Relaxed structures: P-3m1 TiTe2(0001) on P-3m1 Mg3Sb2(0001)

13 cells of TiTe2(0001) on 9 of Mg3Sb2(0001), with [52-70] along [11-20]; the film is strained by +0.3% and +0.3% in the plane and −0.1% along its normal. The learned potential PET-MAD placed the film on the substrate, for up to three pairs of terminations. DFT then relaxed up to 6 Å on each side of the interface, with the rest of the substrate held and the rest of the film rigid, and the same atoms of each slab alone.

The interface (108 Mg, 72 Sb, 52 Te and 26 Ti atoms), relaxed in r2SCAN+rVV10:
258
Lattice="13.6772 0 0 -6.8386 11.8448 0 0 0 53.76" pbc="T T F"
Mg 2.277 1.322 7.247
Mg 6.837 1.322 7.247
Mg 11.396 1.322 7.247
Mg -0.002 5.27 7.247
Mg 4.557 5.27 7.247
Mg 9.116 5.27 7.247
Mg -2.282 9.219 7.247
Mg 2.277 9.219 7.247
Mg 6.837 9.219 7.247
Sb -0.002 2.638 7.959
Sb 4.557 2.638 7.959
Sb 9.117 2.638 7.959
Sb -2.281 6.586 7.959
Sb 2.278 6.586 7.959
Sb 6.837 6.586 7.959
Sb -4.561 10.534 7.959
Sb -0.002 10.534 7.959
Sb 4.557 10.534 7.959
Mg 0.008 0.003 9.695
Mg 4.567 0.003 9.695
Mg 9.126 0.003 9.695
Mg -2.272 3.952 9.695
Mg 2.287 3.952 9.695
Mg 6.846 3.952 9.695
Mg -4.551 7.9 9.695
Mg 0.008 7.9 9.695
Mg 4.567 7.9 9.695
Sb 2.28 1.315 11.284
Sb 6.84 1.315 11.284
Sb 11.399 1.315 11.284
Sb 0.001 5.263 11.284
Sb 4.56 5.263 11.284
Sb 9.119 5.263 11.284
Sb -2.279 9.211 11.284
Sb 2.28 9.211 11.284
Sb 6.84 9.211 11.284
Mg 0 2.632 12.29
Mg 4.559 2.632 12.29
Mg 9.118 2.632 12.29
Mg -2.279 6.58 12.29
Mg 2.28 6.58 12.29
Mg 6.839 6.58 12.29
Mg -4.559 10.529 12.29
Mg 0 10.529 12.29
Mg 4.559 10.529 12.29
Mg 2.28 1.316 14.207
Mg 6.839 1.316 14.207
Mg 11.398 1.316 14.207
Mg 0 5.264 14.207
Mg 4.559 5.264 14.207
Mg 9.118 5.264 14.207
Mg -2.28 9.213 14.207
Mg 2.279 9.213 14.207
Mg 6.839 9.213 14.207
Sb 0 2.632 15.213
Sb 4.559 2.632 15.213
Sb 9.118 2.632 15.213
Sb -2.279 6.58 15.213
Sb 2.28 6.58 15.213
Sb 6.839 6.58 15.213
Sb -4.559 10.529 15.213
Sb 0 10.529 15.213
Sb 4.559 10.529 15.213
Mg 0 0 16.85
Mg 4.559 0 16.85
Mg 9.118 0 16.85
Mg -2.28 3.948 16.85
Mg 2.28 3.948 16.85
Mg 6.839 3.948 16.85
Mg -4.559 7.897 16.85
Mg 0 7.897 16.85
Mg 4.559 7.897 16.85
Sb 2.28 1.316 18.487
Sb 6.839 1.316 18.487
Sb 11.398 1.316 18.487
Sb 0 5.264 18.487
Sb 4.559 5.264 18.487
Sb 9.118 5.264 18.487
Sb -2.28 9.213 18.487
Sb 2.279 9.213 18.487
Sb 6.839 9.213 18.487
Mg 0 2.632 19.493
Mg 4.559 2.632 19.493
Mg 9.118 2.632 19.493
Mg -2.279 6.58 19.493
Mg 2.28 6.58 19.493
Mg 6.839 6.58 19.493
Mg -4.559 10.529 19.493
Mg 0 10.529 19.493
Mg 4.559 10.529 19.493
Mg 2.28 1.316 21.41
Mg 6.839 1.316 21.41
Mg 11.398 1.316 21.41
Mg 0 5.264 21.41
Mg 4.559 5.264 21.41
Mg 9.118 5.264 21.41
Mg -2.28 9.213 21.41
Mg 2.279 9.213 21.41
Mg 6.839 9.213 21.41
Sb 0 2.632 22.416
Sb 4.559 2.632 22.416
Sb 9.118 2.632 22.416
Sb -2.279 6.58 22.416
Sb 2.28 6.58 22.416
Sb 6.839 6.58 22.416
Sb -4.559 10.529 22.416
Sb 0 10.529 22.416
Sb 4.559 10.529 22.416
Mg 0 0 24.053
Mg 4.559 0 24.053
Mg 9.118 0 24.053
Mg -2.28 3.948 24.053
Mg 2.28 3.948 24.053
Mg 6.839 3.948 24.053
Mg -4.559 7.897 24.053
Mg 0 7.897 24.053
Mg 4.559 7.897 24.053
Sb 2.28 1.316 25.691
Sb 6.839 1.316 25.691
Sb 11.398 1.316 25.691
Sb 0 5.264 25.691
Sb 4.559 5.264 25.691
Sb 9.118 5.264 25.691
Sb -2.28 9.213 25.691
Sb 2.279 9.213 25.691
Sb 6.839 9.213 25.691
Mg 0 2.632 26.696
Mg 4.559 2.632 26.696
Mg 9.118 2.632 26.696
Mg -2.279 6.58 26.696
Mg 2.28 6.58 26.696
Mg 6.839 6.58 26.696
Mg -4.559 10.529 26.696
Mg 0 10.529 26.696
Mg 4.559 10.529 26.696
Mg 2.28 1.316 28.613
Mg 6.839 1.316 28.613
Mg 11.398 1.316 28.613
Mg 0 5.264 28.613
Mg 4.559 5.264 28.613
Mg 9.118 5.264 28.613
Mg -2.28 9.213 28.613
Mg 2.279 9.213 28.613
Mg 6.839 9.213 28.613
Sb 0 2.64 29.607
Sb 4.559 2.63 29.575
Sb 9.115 2.635 29.58
Sb -2.275 6.578 29.609
Sb 2.272 6.577 29.606
Sb 6.837 6.577 29.578
Sb -4.555 10.531 29.578
Sb 0.001 10.531 29.579
Sb 4.556 10.532 29.578
Mg 9.048 0.006 31.306
Mg 13.668 0.011 31.264
Mg 4.591 0.068 31.307
Mg 2.325 3.932 31.306
Mg 6.862 3.894 31.304
Mg 11.366 3.93 31.312
Mg -4.55 7.911 31.265
Mg -0.01 7.934 31.31
Mg 4.562 7.876 31.266
Sb 6.845 9.219 32.743
Sb 11.289 1.305 32.815
Sb 2.277 1.36 32.841
Sb 4.632 5.172 32.827
Sb 9.149 5.267 32.848
Sb 2.258 9.182 32.827
Sb -2.236 9.325 32.826
Sb 6.83 1.324 32.907
Sb -0.008 5.265 32.97
Mg 4.558 10.497 33.736
Mg -0.08 2.546 33.827
Mg 2.4 6.548 33.817
Mg 6.864 6.605 33.765
Mg -2.314 6.707 33.849
Mg -4.589 10.561 33.76
Mg 9.084 2.641 34.017
Mg 0.027 10.557 34.027
Mg 4.568 2.605 34.069
Te 8.941 0.831 36.497
Te 2.594 2.715 36.535
Te 6.292 3.596 36.483
Te 0.983 9.015 36.55
Te -1.629 11.754 36.476
Te -1.028 1.788 36.563
Te 10.017 4.461 36.555
Te -0.027 5.401 36.645
Te 3.602 6.34 36.552
Te 7.342 7.206 36.556
Te -2.657 8.057 36.557
Te 4.703 9.96 36.56
Te -5.284 10.86 36.551
Ti 11.035 0.277 38.244
Ti 4.723 2.055 38.198
Ti 8.387 2.95 38.218
Ti 5.717 5.682 38.233
Ti -3.155 10.218 38.231
Ti 0.476 11.184 38.212
Ti 1.089 1.164 38.263
Ti -1.575 3.886 38.311
Ti 2.066 4.812 38.303
Ti 9.437 6.54 38.276
Ti -0.569 7.504 38.309
Ti 3.077 8.473 38.269
Ti 6.813 9.335 38.254
Te 3.171 0.523 39.903
Te 6.804 1.445 39.899
Te 10.48 2.35 39.936
Te 4.195 4.163 39.925
Te 7.829 5.054 39.913
Te 5.214 7.824 39.897
Te -4.763 8.714 39.903
Te -1.085 9.665 39.932
Te 2.584 10.601 39.906
Te 6.303 11.476 39.899
Te 0.526 3.255 39.974
Te -2.152 5.989 39.986
Te 1.55 6.939 39.975
Te 8.904 0.844 43.159
Te 12.586 1.755 43.159
Te 2.591 2.666 43.159
Te 6.273 3.577 43.159
Te 9.956 4.488 43.159
Te -0.039 5.399 43.159
Te 3.643 6.311 43.159
Te 7.325 7.222 43.159
Te -2.67 8.133 43.159
Te 1.013 9.044 43.159
Te 4.695 9.955 43.159
Te -5.3 10.866 43.159
Te -1.617 11.777 43.159
Ti 11.016 0.229 44.86
Ti 1.022 1.14 44.86
Ti 4.704 2.051 44.86
Ti 8.386 2.962 44.86
Ti -1.609 3.873 44.86
Ti 2.074 4.784 44.86
Ti 5.756 5.696 44.86
Ti 9.438 6.607 44.86
Ti -0.557 7.518 44.86
Ti 3.126 8.429 44.86
Ti 6.808 9.34 44.86
Ti -3.187 10.251 44.86
Ti 0.495 11.162 44.86
Te 3.118 0.54 46.571
Te 6.801 1.452 46.571
Te 10.483 2.363 46.571
Te 0.488 3.274 46.571
Te 4.17 4.185 46.571
Te 7.853 5.096 46.571
Te -2.142 6.007 46.571
Te 1.54 6.918 46.571
Te 5.223 7.83 46.571
Te -4.772 8.741 46.571
Te -1.09 9.652 46.571
Te 2.592 10.563 46.571
Te 6.275 11.474 46.571

The strained slab of P-3m1 TiTe2(0001) alone (52 Te and 26 Ti atoms), relaxed in r2SCAN+rVV10:
78
Lattice="13.6772 0 0 -6.8386 11.8448 0 0 0 23.04" pbc="T T F"
Te 8.918 0.848 6.501
Te 12.6 1.759 6.502
Te 2.605 2.671 6.502
Te 6.287 3.581 6.502
Te 9.97 4.493 6.502
Te -0.025 5.405 6.502
Te 3.657 6.315 6.502
Te 7.339 7.226 6.502
Te -2.655 8.137 6.502
Te 1.027 9.049 6.501
Te 4.71 9.96 6.502
Te -5.286 10.87 6.502
Te -1.603 11.782 6.501
Ti 11.015 0.241 8.209
Ti 1.021 1.151 8.208
Ti 4.703 2.064 8.208
Ti 8.384 2.974 8.208
Ti -1.61 3.885 8.208
Ti 2.072 4.796 8.209
Ti 5.756 5.709 8.209
Ti 9.438 6.619 8.208
Ti -0.558 7.53 8.208
Ti 3.124 8.44 8.207
Ti 6.806 9.352 8.208
Ti -3.188 10.264 8.208
Ti 0.495 11.174 8.208
Te 3.129 0.544 9.893
Te 6.811 1.456 9.893
Te 10.494 2.368 9.893
Te 0.498 3.278 9.893
Te 4.181 4.189 9.893
Te 7.863 5.1 9.893
Te -2.131 6.012 9.893
Te 1.551 6.923 9.893
Te 5.233 7.834 9.893
Te -4.762 8.745 9.892
Te -1.08 9.656 9.893
Te 2.603 10.567 9.893
Te 6.285 11.479 9.893
Te 8.914 0.854 13.096
Te 12.596 1.766 13.096
Te 2.602 2.677 13.096
Te 6.284 3.588 13.096
Te 9.966 4.499 13.096
Te -0.029 5.41 13.096
Te 3.654 6.321 13.096
Te 7.336 7.232 13.096
Te -2.659 8.143 13.096
Te 1.023 9.055 13.096
Te 4.706 9.966 13.096
Te -5.289 10.877 13.096
Te -1.607 11.788 13.096
Ti 11.027 0.239 14.798
Ti 1.032 1.151 14.798
Ti 4.714 2.062 14.798
Ti 8.397 2.973 14.798
Ti -1.598 3.884 14.798
Ti 2.084 4.795 14.798
Ti 5.766 5.706 14.798
Ti 9.449 6.617 14.798
Ti -0.546 7.528 14.798
Ti 3.136 8.44 14.798
Ti 6.819 9.351 14.798
Ti -3.176 10.262 14.798
Ti 0.506 11.173 14.798
Te 3.129 0.551 16.508
Te 6.811 1.462 16.508
Te 10.494 2.373 16.508
Te 0.499 3.284 16.508
Te 4.181 4.196 16.508
Te 7.863 5.107 16.508
Te -2.131 6.018 16.508
Te 1.551 6.929 16.508
Te 5.233 7.84 16.508
Te -4.762 8.751 16.508
Te -1.079 9.662 16.508
Te 2.603 10.573 16.508
Te 6.285 11.485 16.508
